Relaxed structures from a DFT study of these cases:
- a 2-atom Cu cluster on bare bixbyite In2O3(111)
- a single Cu adatom on bare bixbyite In2O3(111)
- a 3-atom Cu cluster on bare bixbyite In2O3(111)
- a 4-atom Cu cluster on bare bixbyite In2O3(111)
- a 5-atom Cu cluster on bare bixbyite In2O3(111)
- a 6-atom Cu cluster on bare bixbyite In2O3(111)

They can include metastable forms and reference structures, such as a clean host or a free molecule. Learned potentials proposed many of the starting structures, and made any amorphous part.

A slab (Cu5In48O72), relaxed in r2SCAN+rVV10 with the first 40 atoms held:
125
Lattice="14.3236 0 0 -7.1618 12.4046 0 0 0 26.4" pbc="T T F"
O -0.072 6.263 2
O 1.769 9.211 2
O -1.705 9.331 2
O 3.417 6.01 2.369
O -3.668 6.436 2.369
O 0.243 12.359 2.369
O 10.505 0.03 2.508
O 8.788 2.981 2.468
O 1.933 3.287 2.508
O 5.347 3.3 2.468
O 7.343 6.12 2.468
O 9.04 9.083 2.508
In -0.002 8.268 2.784
In 6.966 1.944 2.857
In 9.152 5.06 2.857
In 5.36 5.396 2.857
In -1.804 5.543 2.966
In 3.259 8.071 2.966
In -1.462 11.191 2.966
In 10.611 2.016 3.105
In 3.6 2.203 3.105
In 1.517 5.307 3.093
In 7.267 8.181 3.105
In -3.327 8.433 3.093
In 1.802 11.065 3.093
In 0.326 2.225 3.333
In -5.4 11.005 3.333
In 5.067 11.574 3.333
O 1.904 0.682 3.372
O 12.776 1.308 3.372
O 6.798 10.41 3.372
O 5.116 0.781 3.595
O 11.084 4.04 3.595
O 5.277 7.579 3.595
O -0.347 4.232 3.854
O 3.665 9.989 3.854
O -3.326 10.585 3.854
O 1.596 7.308 4.069
O -1.633 7.364 4.069
O 0.03 10.133 4.069
O 7.226 2.189 4.965
O 5.453 5.039 4.957
O 8.803 5.154 4.961
O 10.518 1.819 5.243
O 3.467 2.378 5.241
O 7.489 8.191 5.233
O 1.929 4.866 5.374
O -3.913 8.302 5.387
O 1.977 11.648 5.385
O 0.29 1.974 5.494
O -5.59 11.146 5.472
O 5.288 11.675 5.488
In 10.519 3.993 5.746
In 5.601 7.105 5.741
In 2.05 0.826 5.797
In 5.36 1.284 5.754
In 12.557 1.348 5.835
In 6.858 10.198 5.77
In -0.001 4.142 5.963
In 7.157 4.128 5.969
In -3.582 10.339 5.978
In 3.567 10.341 5.978
In 1.743 6.916 6.115
In -2.047 7.444 6.12
In 0.299 10.46 6.119
In 8.721 1.148 6.209
In 3.797 4.28 6.176
In 8.974 6.967 6.186
O -0.308 6.276 6.499
O 1.873 9.002 6.507
O -1.582 9.547 6.509
O -1.938 3.387 6.592
O 5.183 9.022 6.567
O -3.261 12.39 6.604
O 6.835 0.067 6.746
O 10.862 5.869 6.723
O 3.803 6.455 6.719
O 5.512 3.105 6.994
O 8.861 3.23 7
O 7.091 6.064 6.993
O 7.178 10.503 7.832
O 1.606 0.889 7.892
O 12.612 0.959 7.96
O 0.325 4.008 8.1
O -3.867 10.143 8.139
O 3.522 10.667 8.121
O 3.238 4.213 8.329
O 9.212 7.482 8.324
O 9.072 0.74 8.386
In -0.323 6.071 8.635
O 1.555 6.952 8.597
O -1.922 7.595 8.587
In 2.084 9.094 8.646
In -1.76 9.67 8.646
O 0.364 10.275 8.614
In -1.581 3.033 8.775
In 5.367 9.46 8.755
In -3.792 12.261 8.836
In 7.079 0.075 8.878
In 1.819 2.753 8.945
In 10.72 6.068 8.856
In 3.694 6.233 8.85
In 7.13 12.37 8.926
In 8.632 9.428 8.964
In 10.987 0.109 9.131
In 8.88 2.919 9.101
In 5.16 3.202 9.091
In 7.34 6.296 9.094
O 6.944 2.135 9.516
O -1.913 5.009 9.474
O 8.96 5.001 9.523
O 5.511 5.274 9.503
O 3.811 8.214 9.463
O -1.88 11.594 9.476
O 3.626 1.831 9.603
O 6.938 8.29 9.596
O 10.859 2.473 9.691
O 0.045 2.05 9.947
O 5.526 11.249 9.903
O -5.489 11.331 10.021
Cu 11.402 1.538 11.279
Cu -0.446 1.436 11.64
Cu -6.352 11.759 11.63
Cu 5.384 11.929 11.675
Cu 13.935 0.039 13.489

A slab (Cu5In48O72), relaxed in PBEsol with the first 40 atoms held:
125
Lattice="14.3236 0 0 -7.1618 12.4046 0 0 0 26.4" pbc="T T F"
O -0.072 6.263 2
O 1.769 9.211 2
O -1.705 9.331 2
O 3.417 6.01 2.369
O -3.668 6.436 2.369
O 0.243 12.359 2.369
O 10.505 0.03 2.508
O 8.788 2.981 2.468
O 1.933 3.287 2.508
O 5.347 3.3 2.468
O 7.343 6.12 2.468
O 9.04 9.083 2.508
In -0.002 8.268 2.784
In 6.966 1.944 2.857
In 9.152 5.06 2.857
In 5.36 5.396 2.857
In -1.804 5.543 2.966
In 3.259 8.071 2.966
In -1.462 11.191 2.966
In 10.611 2.016 3.105
In 3.6 2.203 3.105
In 1.517 5.307 3.093
In 7.267 8.181 3.105
In -3.327 8.433 3.093
In 1.802 11.065 3.093
In 0.326 2.225 3.333
In -5.4 11.005 3.333
In 5.067 11.574 3.333
O 1.904 0.682 3.372
O 12.776 1.308 3.372
O 6.798 10.41 3.372
O 5.116 0.781 3.595
O 11.084 4.04 3.595
O 5.277 7.579 3.595
O -0.347 4.232 3.854
O 3.665 9.989 3.854
O -3.326 10.585 3.854
O 1.596 7.308 4.069
O -1.633 7.364 4.069
O 0.03 10.133 4.069
O 7.218 2.195 4.972
O 5.468 5.054 4.972
O 8.812 5.161 4.98
O 10.523 1.822 5.246
O 3.483 2.376 5.244
O 7.486 8.189 5.25
O 1.922 4.878 5.385
O -3.91 8.289 5.398
O 1.973 11.653 5.374
O 0.309 1.997 5.487
O -5.593 11.148 5.486
O 5.288 11.68 5.477
In 2.046 0.831 5.846
In 5.354 1.28 5.761
In 12.581 1.356 5.83
In 10.516 3.993 5.76
In 5.6 7.125 5.779
In 6.853 10.207 5.833
In 7.168 4.131 5.991
In -0.019 4.156 5.97
In -3.58 10.333 5.991
In 3.578 10.344 5.975
In 1.744 6.928 6.129
In -2.049 7.427 6.131
In 0.296 10.461 6.118
In 8.717 1.144 6.213
In 3.809 4.287 6.167
In 8.969 6.974 6.228
O -0.32 6.271 6.546
O 1.873 9.026 6.494
O -1.571 9.521 6.523
O -1.952 3.403 6.608
O 5.18 9.036 6.6
O -3.265 12.385 6.63
O 6.828 0.062 6.744
O 10.851 5.869 6.783
O 3.814 6.441 6.768
O 5.539 3.097 7.023
O 8.868 3.213 7.014
O 7.09 6.058 7.047
O 1.648 0.946 7.948
O 12.75 0.969 7.909
O 7.136 10.521 7.899
O 0.255 4.007 8.111
O -3.843 10.082 8.133
O 3.509 10.708 8.1
O 3.3 4.15 8.278
O 9.042 0.703 8.395
O 9.197 7.489 8.397
O 1.576 7.012 8.486
In 2.099 9.151 8.637
O 0.345 10.277 8.642
In -0.275 6.089 8.701
O -1.913 7.555 8.652
In -1.763 9.652 8.662
In -1.597 2.971 8.816
In 7.052 0.072 8.878
In 1.778 2.8 8.926
In 10.725 6.082 8.914
In 3.58 6.251 8.901
In 5.348 9.587 8.88
In -3.85 12.203 8.896
In 11.062 0.195 9.017
In 8.619 9.472 9.032
In 8.95 2.875 9.119
In 5.202 3.197 9.113
In 7.39 6.348 9.142
In 7.147 12.342 9.162
O 3.796 8.266 9.494
O -1.9 11.593 9.494
O 6.973 2.128 9.553
O 10.901 2.254 9.632
O 8.991 4.965 9.555
O -1.941 4.973 9.699
O 5.575 5.3 9.697
O 6.92 8.327 9.665
O 3.658 1.804 9.798
O -0.03 1.927 10.039
O -5.474 11.344 10.002
O 5.384 11.451 9.986
Cu -0.511 5.064 11.052
Cu 4.272 5.099 11.133
Cu 3.172 3.047 11.179
Cu 0.643 3.066 11.331
Cu 1.882 5.031 11.459

A slab (Cu5In48O72), relaxed in rev-vdW-DF2 with the first 40 atoms held:
125
Lattice="14.3236 0 0 -7.1618 12.4046 0 0 0 26.4" pbc="T T F"
O -0.072 6.263 2
O 1.769 9.211 2
O -1.705 9.331 2
O 3.417 6.01 2.369
O -3.668 6.436 2.369
O 0.243 12.359 2.369
O 10.505 0.03 2.508
O 8.788 2.981 2.468
O 1.933 3.287 2.508
O 5.347 3.3 2.468
O 7.343 6.12 2.468
O 9.04 9.083 2.508
In -0.002 8.268 2.784
In 6.966 1.944 2.857
In 9.152 5.06 2.857
In 5.36 5.396 2.857
In -1.804 5.543 2.966
In 3.259 8.071 2.966
In -1.462 11.191 2.966
In 10.611 2.016 3.105
In 3.6 2.203 3.105
In 1.517 5.307 3.093
In 7.267 8.181 3.105
In -3.327 8.433 3.093
In 1.802 11.065 3.093
In 0.326 2.225 3.333
In -5.4 11.005 3.333
In 5.067 11.574 3.333
O 1.904 0.682 3.372
O 12.776 1.308 3.372
O 6.798 10.41 3.372
O 5.116 0.781 3.595
O 11.084 4.04 3.595
O 5.277 7.579 3.595
O -0.347 4.232 3.854
O 3.665 9.989 3.854
O -3.326 10.585 3.854
O 1.596 7.308 4.069
O -1.633 7.364 4.069
O 0.03 10.133 4.069
O 7.226 2.192 4.993
O 5.464 5.047 4.99
O 8.81 5.168 5
O 10.523 1.824 5.267
O 3.483 2.376 5.263
O 7.486 8.191 5.269
O 1.922 4.876 5.411
O -3.913 8.292 5.419
O 1.975 11.654 5.397
O 0.303 1.995 5.514
O -5.592 11.154 5.511
O 5.293 11.673 5.502
In 5.361 1.273 5.788
In 10.519 4.002 5.789
In 5.593 7.122 5.803
In 2.041 0.839 5.903
In 12.576 1.345 5.887
In 6.864 10.208 5.895
In 7.169 4.131 6.032
In -0.022 4.156 6.002
In -3.578 10.337 6.025
In 3.579 10.338 6.007
In -2.046 7.422 6.143
In 0.287 10.459 6.132
In 3.805 4.279 6.214
In 1.744 6.935 6.151
In 8.727 1.144 6.261
In 8.964 6.982 6.273
O 1.863 9.028 6.549
O -0.32 6.277 6.594
O -1.568 9.512 6.583
O -1.956 3.404 6.658
O 5.181 9.028 6.652
O -3.259 12.388 6.678
O 6.83 0.055 6.806
O 10.854 5.875 6.84
O 3.811 6.442 6.817
O 5.542 3.087 7.08
O 8.874 3.223 7.079
O 7.079 6.058 7.106
O 1.643 0.95 8.015
O 12.741 0.96 7.98
O 7.144 10.52 7.975
O 0.259 4.011 8.168
O -3.848 10.094 8.186
O 3.518 10.701 8.154
O 3.294 4.15 8.346
O 9.05 0.704 8.447
O 9.187 7.497 8.447
O 1.58 7.005 8.556
In 2.094 9.15 8.721
O 0.342 10.274 8.748
In -0.275 6.088 8.777
O -1.913 7.555 8.758
In -1.768 9.647 8.751
In -1.605 2.973 8.886
In 7.063 0.062 8.962
In 1.773 2.807 9.022
In 10.724 6.096 8.993
In 3.589 6.245 8.969
In 5.351 9.58 8.966
In -3.848 12.215 8.979
In 11.052 0.183 9.116
In 8.633 9.472 9.134
In 8.954 2.882 9.204
In 5.205 3.191 9.184
In 7.377 6.347 9.22
In 7.146 12.346 9.259
O 8.987 4.975 9.65
O 3.797 8.258 9.595
O -1.904 11.6 9.591
O 6.978 2.126 9.65
O 10.902 2.251 9.746
O -1.942 4.967 9.771
O 5.558 5.295 9.774
O 6.923 8.329 9.783
O 3.647 1.822 9.9
O -0.027 1.946 10.131
O -5.466 11.352 10.114
O 5.381 11.443 10.097
Cu -0.543 5.115 11.206
Cu 3.179 3.054 11.335
Cu 4.281 5.137 11.291
Cu 0.607 3.076 11.482
Cu 1.869 5.06 11.651

A slab (Cu5In48O72), relaxed in PBEsol with the first 40 atoms held:
125
Lattice="14.3236 0 0 -7.1618 12.4046 0 0 0 26.4" pbc="T T F"
O -0.072 6.263 2
O 1.769 9.211 2
O -1.705 9.331 2
O 3.417 6.01 2.369
O -3.668 6.436 2.369
O 0.243 12.359 2.369
O 10.505 0.03 2.508
O 8.788 2.981 2.468
O 1.933 3.287 2.508
O 5.347 3.3 2.468
O 7.343 6.12 2.468
O 9.04 9.083 2.508
In -0.002 8.268 2.784
In 6.966 1.944 2.857
In 9.152 5.06 2.857
In 5.36 5.396 2.857
In -1.804 5.543 2.966
In 3.259 8.071 2.966
In -1.462 11.191 2.966
In 10.611 2.016 3.105
In 3.6 2.203 3.105
In 1.517 5.307 3.093
In 7.267 8.181 3.105
In -3.327 8.433 3.093
In 1.802 11.065 3.093
In 0.326 2.225 3.333
In -5.4 11.005 3.333
In 5.067 11.574 3.333
O 1.904 0.682 3.372
O 12.776 1.308 3.372
O 6.798 10.41 3.372
O 5.116 0.781 3.595
O 11.084 4.04 3.595
O 5.277 7.579 3.595
O -0.347 4.232 3.854
O 3.665 9.989 3.854
O -3.326 10.585 3.854
O 1.596 7.308 4.069
O -1.633 7.364 4.069
O 0.03 10.133 4.069
O 7.218 2.196 4.974
O 5.443 5.05 4.977
O 8.801 5.154 4.97
O 10.513 1.82 5.244
O 7.481 8.205 5.249
O 3.479 2.379 5.251
O 1.932 4.867 5.401
O -3.913 8.295 5.39
O 1.981 11.636 5.404
O 0.304 1.987 5.498
O -5.598 11.156 5.5
O 5.283 11.67 5.485
In 2.049 0.844 5.832
In 5.359 1.294 5.755
In 12.567 1.36 5.797
In 10.513 3.994 5.751
In 5.594 7.115 5.762
In 6.851 10.212 5.814
In 0 4.145 5.986
In 7.156 4.136 5.986
In -3.577 10.329 5.976
In 3.579 10.332 5.991
In 1.748 6.916 6.126
In -2.047 7.431 6.123
In 0.301 10.454 6.126
In 8.707 1.147 6.206
In 3.797 4.277 6.222
In 8.967 6.967 6.196
O -0.302 6.282 6.53
O 1.887 9.002 6.537
O -1.575 9.527 6.524
O -1.943 3.395 6.595
O 5.194 9.03 6.621
O -3.263 12.386 6.612
O 6.815 0.059 6.747
O 10.851 5.878 6.744
O 3.8 6.447 6.769
O 5.518 3.111 7.027
O 8.865 3.222 7.015
O 7.093 6.071 7.015
O 12.693 0.949 7.889
O 7.122 10.558 7.926
O 1.679 0.961 7.977
O 0.304 4.014 8.142
O -3.861 10.118 8.128
O 3.56 10.679 8.167
O 9.031 0.695 8.362
O 3.272 4.179 8.419
O 9.185 7.472 8.362
O -1.924 7.578 8.639
O 0.366 10.273 8.64
In -0.331 6.059 8.672
O 1.554 6.95 8.659
In 2.083 9.092 8.678
In -1.747 9.646 8.663
In -1.644 3.026 8.799
In -3.751 12.243 8.802
In 7.051 0.081 8.883
In 10.715 6.072 8.88
In 3.69 6.245 8.904
In 5.348 9.535 8.854
In -0.011 0.027 8.988
In 11.01 0.215 8.993
In 8.628 9.429 8.973
In 1.779 2.811 9.084
In 8.94 2.89 9.124
In 5.243 3.253 9.138
In 7.352 6.316 9.12
O -1.943 4.997 9.52
O 3.805 8.241 9.532
O -1.88 11.561 9.522
O 6.996 2.132 9.574
O 8.977 4.981 9.554
O 5.528 5.32 9.571
O 10.88 2.243 9.651
O 6.928 8.333 9.651
O 3.784 1.798 9.771
O -0.103 2.032 9.976
O -5.414 11.306 10.007
O 5.383 11.478 10.068
Cu 2.72 1.612 11.323
Cu 6.166 11.938 11.682
Cu -5.722 11.973 11.708
Cu 0.372 1.631 11.75
Cu 0.183 0.178 13.571

A slab (Cu5In48O72), relaxed in rev-vdW-DF2 with the first 40 atoms held:
125
Lattice="14.3236 0 0 -7.1618 12.4046 0 0 0 26.4" pbc="T T F"
O -0.072 6.263 2
O 1.769 9.211 2
O -1.705 9.331 2
O 3.417 6.01 2.369
O -3.668 6.436 2.369
O 0.243 12.359 2.369
O 10.505 0.03 2.508
O 8.788 2.981 2.468
O 1.933 3.287 2.508
O 5.347 3.3 2.468
O 7.343 6.12 2.468
O 9.04 9.083 2.508
In -0.002 8.268 2.784
In 6.966 1.944 2.857
In 9.152 5.06 2.857
In 5.36 5.396 2.857
In -1.804 5.543 2.966
In 3.259 8.071 2.966
In -1.462 11.191 2.966
In 10.611 2.016 3.105
In 3.6 2.203 3.105
In 1.517 5.307 3.093
In 7.267 8.181 3.105
In -3.327 8.433 3.093
In 1.802 11.065 3.093
In 0.326 2.225 3.333
In -5.4 11.005 3.333
In 5.067 11.574 3.333
O 1.904 0.682 3.372
O 12.776 1.308 3.372
O 6.798 10.41 3.372
O 5.116 0.781 3.595
O 11.084 4.04 3.595
O 5.277 7.579 3.595
O -0.347 4.232 3.854
O 3.665 9.989 3.854
O -3.326 10.585 3.854
O 1.596 7.308 4.069
O -1.633 7.364 4.069
O 0.03 10.133 4.069
O 7.226 2.196 4.996
O 5.44 5.043 4.999
O 8.799 5.161 4.993
O 10.512 1.822 5.263
O 3.483 2.38 5.269
O 7.48 8.2 5.268
O 1.931 4.866 5.424
O -3.914 8.295 5.413
O 1.982 11.637 5.426
O 0.297 1.987 5.521
O -5.595 11.159 5.522
O 5.288 11.666 5.511
In 5.367 1.287 5.785
In 10.516 4.003 5.782
In 5.586 7.111 5.791
In 2.046 0.851 5.874
In 12.562 1.353 5.851
In 6.861 10.208 5.864
In -0.007 4.148 6.016
In 7.157 4.135 6.035
In -3.574 10.33 6.007
In 3.579 10.329 6.023
In 1.752 6.926 6.142
In -2.041 7.423 6.139
In 0.29 10.453 6.142
In 8.962 6.973 6.247
In 8.716 1.148 6.255
In 3.795 4.271 6.268
O -1.948 3.396 6.649
O -0.295 6.291 6.591
O 1.875 9.005 6.599
O -1.573 9.517 6.588
O 5.193 9.023 6.669
O -3.257 12.387 6.659
O 6.817 0.052 6.81
O 10.857 5.881 6.808
O 3.794 6.451 6.83
O 5.522 3.097 7.095
O 8.873 3.232 7.084
O 7.08 6.072 7.083
O 12.69 0.946 7.96
O 1.675 0.965 8.025
O 7.136 10.546 7.987
O 0.297 4.004 8.191
O -3.866 10.129 8.182
O 3.569 10.68 8.219
O 9.042 0.702 8.418
O 9.179 7.477 8.417
O 3.27 4.173 8.467
O -1.926 7.574 8.745
O 0.36 10.277 8.749
In -0.324 6.061 8.762
O 1.558 6.952 8.764
In 2.077 9.1 8.769
In -1.754 9.643 8.756
In -1.636 3.018 8.885
In 5.356 9.529 8.93
In -3.756 12.253 8.873
In 7.062 0.071 8.97
In 10.72 6.083 8.968
In 3.679 6.244 8.99
In -0.007 0.019 9.056
In 11.005 0.202 9.094
In 1.78 2.816 9.148
In 8.644 9.43 9.077
In 8.948 2.894 9.213
In 5.236 3.239 9.225
In 7.344 6.317 9.209
O -1.939 4.985 9.62
O 3.813 8.247 9.629
O -1.894 11.574 9.618
O 6.997 2.125 9.677
O 8.979 4.987 9.655
O 5.519 5.313 9.671
O 10.89 2.234 9.772
O 6.936 8.338 9.773
O 3.72 1.814 9.892
O -0.062 2.019 10.089
O -5.427 11.334 10.11
O 5.407 11.473 10.162
Cu 2.728 1.623 11.523
Cu 6.127 11.871 11.843
Cu 0.328 1.611 11.907
Cu -5.719 11.933 11.87
Cu 0.15 0.133 13.754

A slab (Cu6In48O72), relaxed in r2SCAN+rVV10 with the first 40 atoms held:
126
Lattice="14.3236 0 0 -7.1618 12.4046 0 0 0 26.4" pbc="T T F"
O -0.072 6.263 2
O 1.769 9.211 2
O -1.705 9.331 2
O 3.417 6.01 2.369
O -3.668 6.436 2.369
O 0.243 12.359 2.369
O 10.505 0.03 2.508
O 8.788 2.981 2.468
O 1.933 3.287 2.508
O 5.347 3.3 2.468
O 7.343 6.12 2.468
O 9.04 9.083 2.508
In -0.002 8.268 2.784
In 6.966 1.944 2.857
In 9.152 5.06 2.857
In 5.36 5.396 2.857
In -1.804 5.543 2.966
In 3.259 8.071 2.966
In -1.462 11.191 2.966
In 10.611 2.016 3.105
In 3.6 2.203 3.105
In 1.517 5.307 3.093
In 7.267 8.181 3.105
In -3.327 8.433 3.093
In 1.802 11.065 3.093
In 0.326 2.225 3.333
In -5.4 11.005 3.333
In 5.067 11.574 3.333
O 1.904 0.682 3.372
O 12.776 1.308 3.372
O 6.798 10.41 3.372
O 5.116 0.781 3.595
O 11.084 4.04 3.595
O 5.277 7.579 3.595
O -0.347 4.232 3.854
O 3.665 9.989 3.854
O -3.326 10.585 3.854
O 1.596 7.308 4.069
O -1.633 7.364 4.069
O 0.03 10.133 4.069
O 7.224 2.193 4.961
O 5.448 5.045 4.952
O 8.796 5.136 4.954
O 10.514 1.815 5.243
O 3.472 2.378 5.234
O 7.476 8.205 5.231
O 1.948 4.86 5.346
O -3.905 8.287 5.356
O 1.97 11.647 5.378
O 0.305 1.981 5.466
O -5.593 11.134 5.476
O 5.293 11.676 5.477
In 2.047 0.823 5.818
In 5.355 1.296 5.753
In 12.578 1.364 5.828
In 10.524 3.98 5.772
In 5.59 7.129 5.751
In 6.862 10.218 5.857
In 0.012 4.126 5.959
In 7.147 4.126 5.973
In -3.558 10.332 5.97
In 3.576 10.34 5.978
In 1.751 6.913 6.109
In 8.958 6.961 6.135
In -2.032 7.432 6.111
In 0.289 10.46 6.133
In 8.711 1.142 6.208
In 3.791 4.28 6.188
O -0.277 6.247 6.439
O 1.878 9.005 6.487
O -1.58 9.558 6.525
O -1.933 3.406 6.598
O 5.194 9.041 6.61
O -3.241 12.388 6.587
O 6.819 0.079 6.748
O 10.814 5.857 6.746
O 3.804 6.462 6.71
O 5.508 3.113 6.991
O 8.854 3.224 7.01
O 7.056 6.049 6.986
O 1.623 0.891 7.873
O 12.72 0.962 7.88
O 7.169 10.504 7.942
O 0.346 4.017 8.074
O -3.835 10.154 8.086
O 3.493 10.703 8.1
O 9.078 7.497 8.213
O 3.222 4.228 8.337
O -1.874 7.496 8.338
O 9.042 0.69 8.372
In -0.275 6.024 8.582
O 1.569 6.971 8.556
In 2.077 9.12 8.625
O 0.338 10.283 8.572
In -1.77 9.562 8.704
In 10.719 6.234 8.838
In 3.687 6.262 8.841
In -3.793 12.288 8.803
In 7.047 0.07 8.878
In -1.516 2.977 8.863
In 5.336 9.629 8.875
In 11.055 0.214 8.991
In 1.8 2.727 8.979
In 8.696 9.458 8.962
In 14.3 0.034 9.148
In 8.939 2.848 9.104
In 5.165 3.216 9.091
In 7.29 6.309 9.076
O 3.806 8.257 9.441
O 6.957 2.135 9.497
O 5.485 5.291 9.504
O 3.663 1.844 9.579
O 10.905 2.283 9.582
O 8.876 4.937 9.596
O -1.826 5.002 9.582
O -1.892 11.601 9.631
O 6.846 8.293 9.727
O 0.068 2.019 9.951
O -5.442 11.508 10.015
O 5.392 11.481 9.958
Cu -2.485 10.207 11.04
Cu 9.479 6.123 11.115
Cu -2.441 6.224 11.08
Cu 8.178 8.195 11.216
Cu -4.863 10.248 11.323
Cu -3.728 8.191 11.467

A slab (Cu6In48O72), relaxed in r2SCAN+rVV10 with the first 40 atoms held:
126
Lattice="14.3236 0 0 -7.1618 12.4046 0 0 0 26.4" pbc="T T F"
O -0.072 6.263 2
O 1.769 9.211 2
O -1.705 9.331 2
O 3.417 6.01 2.369
O -3.668 6.436 2.369
O 0.243 12.359 2.369
O 10.505 0.03 2.508
O 8.788 2.981 2.468
O 1.933 3.287 2.508
O 5.347 3.3 2.468
O 7.343 6.12 2.468
O 9.04 9.083 2.508
In -0.002 8.268 2.784
In 6.966 1.944 2.857
In 9.152 5.06 2.857
In 5.36 5.396 2.857
In -1.804 5.543 2.966
In 3.259 8.071 2.966
In -1.462 11.191 2.966
In 10.611 2.016 3.105
In 3.6 2.203 3.105
In 1.517 5.307 3.093
In 7.267 8.181 3.105
In -3.327 8.433 3.093
In 1.802 11.065 3.093
In 0.326 2.225 3.333
In -5.4 11.005 3.333
In 5.067 11.574 3.333
O 1.904 0.682 3.372
O 12.776 1.308 3.372
O 6.798 10.41 3.372
O 5.116 0.781 3.595
O 11.084 4.04 3.595
O 5.277 7.579 3.595
O -0.347 4.232 3.854
O 3.665 9.989 3.854
O -3.326 10.585 3.854
O 1.596 7.308 4.069
O -1.633 7.364 4.069
O 0.03 10.133 4.069
O 5.439 5.046 4.949
O 8.794 5.136 4.949
O 7.223 2.202 4.951
O 10.525 1.812 5.239
O 3.467 2.384 5.23
O 7.475 8.205 5.232
O 1.937 4.863 5.354
O -3.908 8.294 5.356
O 1.979 11.637 5.372
O 0.306 1.988 5.47
O -5.594 11.133 5.479
O 5.298 11.672 5.48
In 5.352 1.295 5.747
In 5.584 7.13 5.744
In 2.043 0.824 5.821
In 12.585 1.359 5.834
In 10.526 3.98 5.766
In 6.868 10.218 5.863
In 0.003 4.135 5.968
In 7.144 4.122 5.961
In -3.547 10.336 5.98
In 3.579 10.336 5.978
In 1.743 6.914 6.109
In 8.96 6.96 6.126
In -2.032 7.461 6.117
In 0.287 10.453 6.136
In 8.717 1.138 6.181
In 3.786 4.281 6.183
O -0.287 6.258 6.448
O 1.884 9.001 6.488
O -1.935 3.402 6.604
O 5.2 9.039 6.614
O -1.577 9.568 6.554
O -3.253 12.394 6.568
O 6.839 0.084 6.7
O 10.815 5.857 6.731
O 3.798 6.466 6.706
O 5.505 3.113 6.985
O 8.857 3.22 6.992
O 7.049 6.044 6.964
O 1.623 0.892 7.883
O 12.74 0.954 7.886
O 7.177 10.49 7.959
O 0.325 4.039 8.097
O -3.839 10.128 8.089
O 3.506 10.698 8.103
O 9.063 7.465 8.221
O 9.06 0.686 8.346
O 3.208 4.232 8.321
O -1.913 7.519 8.334
In -0.307 6.055 8.591
O 1.553 6.972 8.566
In 2.077 9.119 8.627
O 0.364 10.286 8.576
In 7.061 0.079 8.832
In 10.715 6.222 8.821
In 3.671 6.257 8.834
In -1.788 9.622 8.789
In -3.782 12.301 8.803
In -1.514 2.973 8.865
In 5.334 9.623 8.874
In 11.073 0.206 8.985
In 1.792 2.736 8.983
In 7.268 6.283 9.043
In 8.706 9.441 8.957
In 8.945 2.818 9.079
In 5.162 3.205 9.085
In 0.005 0.02 9.175
O 3.803 8.249 9.438
O -1.881 11.655 9.425
O 6.966 2.138 9.475
O 5.47 5.281 9.495
O 3.647 1.871 9.594
O 10.912 2.275 9.58
O 8.848 4.902 9.557
O -1.868 5.012 9.575
O 6.813 8.248 9.713
O 0.067 2.016 9.958
O -5.383 11.494 10.04
O 5.409 11.471 9.961
Cu 9.458 5.944 11.094
Cu -2.414 6.247 11.1
Cu 8.116 8.175 11.166
Cu -1.739 8.613 11.243
Cu -4.809 10.146 11.271
Cu -3.922 8.01 11.601
